Relaxed structures: Fd-3m Ca2Nb2O7(110) on F-43m AlSb(110)

1 cell of Ca2Nb2O7(110) on 3 of AlSb(110), with [1-10] along [1-1-2]; the film is strained by +2.5% and +2.5% in the plane and −1.3% along its normal. The learned potential PET-MAD placed the film on the substrate, for up to three pairs of terminations. DFT then relaxed up to 6 Å on each side of the interface, with the rest of the substrate held and the rest of the film rigid, and the same atoms of each slab alone.

The interface (33 Al, 20 Ca, 20 Nb, 70 O and 33 Sb atoms), relaxed in r2SCAN+rVV10:
176
Lattice="4.3594 6.1652 0 -8.7189 6.1652 0 0 0 57.6" pbc="T T F"
Sb -2.184 1.735 6.966
Sb -6.543 7.9 6.966
Sb -2.184 7.9 6.966
Al -0.007 0.486 7.776
Al -4.366 6.652 7.776
Al -0.007 6.652 7.776
Al -2.177 3.056 9.294
Al -6.537 9.221 9.294
Al -2.177 9.221 9.294
Sb -4.357 4.606 9.432
Sb 0.002 4.606 9.432
Sb -4.357 10.772 9.432
Sb -2.178 1.57 11.547
Sb -6.538 7.736 11.547
Sb -2.178 7.736 11.547
Al -0.001 0.02 11.592
Al -4.36 6.186 11.592
Al -0.001 6.186 11.592
Al -2.18 3.083 13.749
Al 2.18 3.083 13.749
Sb -4.359 4.624 13.749
Sb 0 4.624 13.749
Al -2.18 9.248 13.749
Sb -4.359 10.789 13.749
Al 0 0 15.929
Sb -2.18 1.541 15.929
Al -4.359 6.165 15.929
Al 0 6.165 15.929
Sb -6.539 7.707 15.929
Sb -2.18 7.707 15.929
Al -2.18 3.083 18.108
Al 2.18 3.083 18.108
Sb -4.359 4.624 18.108
Sb 0 4.624 18.108
Al -2.18 9.248 18.108
Sb -4.359 10.789 18.108
Al 0 0 20.288
Sb -2.18 1.541 20.288
Al -4.359 6.165 20.288
Al 0 6.165 20.288
Sb -6.539 7.707 20.288
Sb -2.18 7.707 20.288
Al -2.18 3.083 22.468
Al 2.18 3.083 22.468
Sb -4.359 4.624 22.468
Sb 0 4.624 22.468
Al -2.18 9.248 22.468
Sb -4.359 10.789 22.468
Al -4.364 6.171 24.629
Al 0.002 6.175 24.637
Al 4.356 6.165 24.632
Sb -6.548 7.715 24.649
Sb -2.171 1.561 24.678
Sb -2.181 7.723 24.676
Sb -4.354 4.552 26.774
Sb -0.003 4.619 26.825
Al -6.53 9.255 26.835
Sb -4.368 10.783 26.789
Al -2.164 3.033 26.933
Al -2.216 9.212 26.917
Al -4.306 6.572 28.445
Al 0.034 6.646 28.527
Al -0.081 0.122 28.847
Sb -6.565 7.767 29.025
Sb -2.157 1.758 29.278
Sb -2.179 7.89 29.278
O -4.429 11.506 30.353
O 2.28 4.096 31.902
Nb -4.68 10.639 31.933
Ca -6.538 7.854 32.168
O -4.164 8.797 32.238
O -6.949 5.216 32.401
O -4.986 6.659 33.633
O -1.602 4.244 33.738
Ca 0.807 4.749 33.682
O -4.915 11.519 33.683
O 0.887 2.323 33.785
O -1.897 9.092 33.828
Ca -1.37 1.77 33.856
Nb -5.893 4.901 33.868
Nb -3.515 8.028 33.925
O 1.099 6.89 34.017
O -4.248 4.354 34.93
O -2.578 6.715 34.953
O -4.395 9.016 35.172
Nb -2.392 4.733 35.284
O -6.99 5.322 35.274
Ca -0.271 7.866 35.399
Nb -4.749 11.163 35.583
Ca -6.875 7.926 35.71
O 2.184 4.424 35.899
O -0.496 0.639 35.987
O -2.143 2.842 35.955
O -0.486 5.227 35.974
Nb 0.718 4.746 37.313
O -2.934 5.166 37.335
O -1.329 8.709 37.319
O -4.078 10.589 37.32
Nb -1.538 1.778 37.419
O 0.353 2.879 37.368
Ca -5.499 4.834 37.405
O 1.357 6.765 37.403
O -5.62 7.133 37.391
Ca -3.489 7.973 37.486
O -0.499 0.628 38.738
O 2.183 4.463 38.747
O -0.507 5.252 38.738
O -2.167 2.898 38.76
Ca -6.841 7.889 39.149
Nb -4.726 11.087 39.123
Nb -2.382 4.959 39.195
Ca -0.26 7.921 39.159
O -4.337 4.467 39.59
O -7.046 5.253 39.569
O -2.675 6.797 39.586
O -4.345 9.068 39.572
Nb -5.767 4.733 40.876
Ca -1.366 1.831 40.988
O 0.82 2.545 40.977
O -1.829 4.409 40.989
Ca 0.846 4.848 40.962
O 3.535 5.224 40.987
O -5.208 6.813 40.986
O 0.856 7.143 40.975
Nb -3.702 7.966 40.986
O -1.838 9.053 40.971
O -4.357 4.463 42.381
O -7.046 5.252 42.373
O -2.678 6.793 42.373
O -4.347 9.063 42.394
Nb -2.546 4.922 42.758
Ca -6.799 7.921 42.794
Ca -0.302 7.889 42.783
Nb -4.562 11.124 42.83
O -0.496 0.632 43.221
O -2.166 2.903 43.206
O 2.202 4.467 43.224
O -0.507 5.253 43.203
Nb 0.772 4.733 44.51
Nb -1.522 1.801 44.621
O 0.341 2.887 44.606
Ca -5.693 4.848 44.596
O -3.005 5.224 44.622
O 1.331 6.813 44.62
O -5.683 7.143 44.609
Ca -3.546 7.996 44.622
O -1.36 8.71 44.611
O -4.008 10.574 44.623
O -0.467 0.644 46.011
O -2.135 2.877 46.029
O 2.198 4.421 46.012
O -0.445 5.227 45.996
Ca -6.877 7.955 46.298
Nb -4.763 11.13 46.322
Ca -0.241 7.897 46.532
Nb -2.29 4.849 46.678
O -7.018 5.334 46.749
O -4.413 9.029 46.764
O -4.217 4.45 47.069
O -2.553 6.752 47.072
O 1.126 6.974 48.012
Nb -5.854 4.816 48.085
Ca 0.826 4.82 48.131
Nb -3.619 8.071 48.123
O -1.841 9.098 48.066
Ca -1.323 1.813 48.236
O 0.938 2.469 48.231
O -1.576 4.265 48.24
O 3.61 5.172 48.217
O -5.031 6.742 48.394
O -6.798 5.124 49.686
O -3.987 8.968 49.7
Ca -6.761 7.801 49.899
Nb -4.581 11.034 50.008
O -0.125 0.455 50.514
O 2.614 4.11 50.612

The strained slab of Fd-3m Ca2Nb2O7(110) alone (20 Ca, 20 Nb and 70 O atoms), relaxed in r2SCAN+rVV10:
110
Lattice="4.3594 6.1652 0 -8.7189 6.1652 0 0 0 33.6" pbc="T T F"
O -0.14 0.308 7.119
O 2.412 4.113 7.376
Nb -4.672 10.962 7.778
Ca -6.818 7.705 7.878
O -6.84 5.122 8.123
O -4.044 8.949 8.053
O -5.048 6.708 9.394
O -1.554 4.217 9.526
Ca 0.904 4.758 9.478
Ca -1.336 1.737 9.643
O 0.926 2.364 9.564
O 3.655 5.236 9.572
Nb -3.634 8.053 9.644
Nb -5.893 4.817 9.687
O -1.882 9.091 9.705
O 1.105 6.904 9.761
O -2.567 6.702 10.631
O -4.224 4.403 10.685
Nb -2.35 4.791 11.041
O -4.427 9.012 10.989
O -7.021 5.321 11.052
Ca -0.29 7.849 11.171
Ca -6.829 7.919 11.494
Nb -4.737 11.122 11.475
O -2.144 2.853 11.75
O -0.493 0.62 11.797
O 2.187 4.412 11.755
O -0.47 5.252 11.765
Nb 0.708 4.748 13.132
O -2.92 5.185 13.129
O -1.32 8.702 13.112
Nb -1.553 1.798 13.203
O 0.344 2.882 13.168
Ca -5.481 4.828 13.216
O 1.356 6.764 13.205
O -5.622 7.123 13.198
O -4.034 10.543 13.156
Ca -3.479 7.948 13.277
O -0.505 0.63 14.548
O -0.514 5.253 14.548
O -2.174 2.9 14.569
O 2.176 4.465 14.556
Nb -4.732 11.088 14.933
Nb -2.389 4.96 15.005
Ca -6.847 7.89 14.958
Ca -0.266 7.923 14.969
O -4.344 4.468 15.399
O -7.053 5.255 15.378
O -2.682 6.799 15.396
O -4.352 9.07 15.381
Nb -5.774 4.735 16.685
Ca -1.372 1.832 16.797
O 0.813 2.546 16.786
O -1.835 4.411 16.798
Ca 0.84 4.85 16.772
O 3.528 5.226 16.797
O -5.214 6.815 16.796
O 0.85 7.144 16.785
Nb -3.708 7.968 16.796
O -1.845 9.054 16.781
O -4.363 4.465 18.191
O -7.053 5.253 18.182
O -2.685 6.795 18.182
O -4.353 9.065 18.204
Nb -2.553 4.923 18.567
Ca -6.805 7.923 18.603
Ca -0.308 7.89 18.592
Nb -4.568 11.126 18.639
O -0.502 0.634 19.03
O -2.172 2.905 19.016
O 2.196 4.468 19.034
O -0.513 5.255 19.013
Nb 0.766 4.735 20.32
Nb -1.528 1.803 20.43
O 0.335 2.889 20.415
Ca -5.699 4.85 20.406
O -3.011 5.226 20.431
O 1.325 6.815 20.43
O -5.69 7.144 20.419
Ca -3.552 7.997 20.432
O -1.366 8.712 20.421
O -4.015 10.576 20.433
O -0.473 0.646 21.821
O -2.141 2.878 21.839
O 2.192 4.423 21.822
O -0.452 5.229 21.806
Ca -6.883 7.957 22.108
Nb -4.769 11.132 22.132
Ca -0.247 7.898 22.341
Nb -2.297 4.85 22.488
O -7.025 5.336 22.558
O -4.42 9.03 22.573
O -4.224 4.452 22.879
O -2.559 6.754 22.881
O 1.12 6.975 23.821
Nb -5.86 4.817 23.894
Ca 0.819 4.821 23.941
Nb -3.625 8.072 23.933
O -1.848 9.1 23.875
Ca -1.329 1.815 24.045
O 0.932 2.471 24.041
O -1.582 4.267 24.05
O 3.604 5.174 24.026
O -5.037 6.744 24.203
O -6.804 5.125 25.495
O -3.994 8.969 25.509
Ca -6.767 7.802 25.708
Nb -4.587 11.035 25.817
O -0.131 0.457 26.323
O 2.607 4.111 26.422
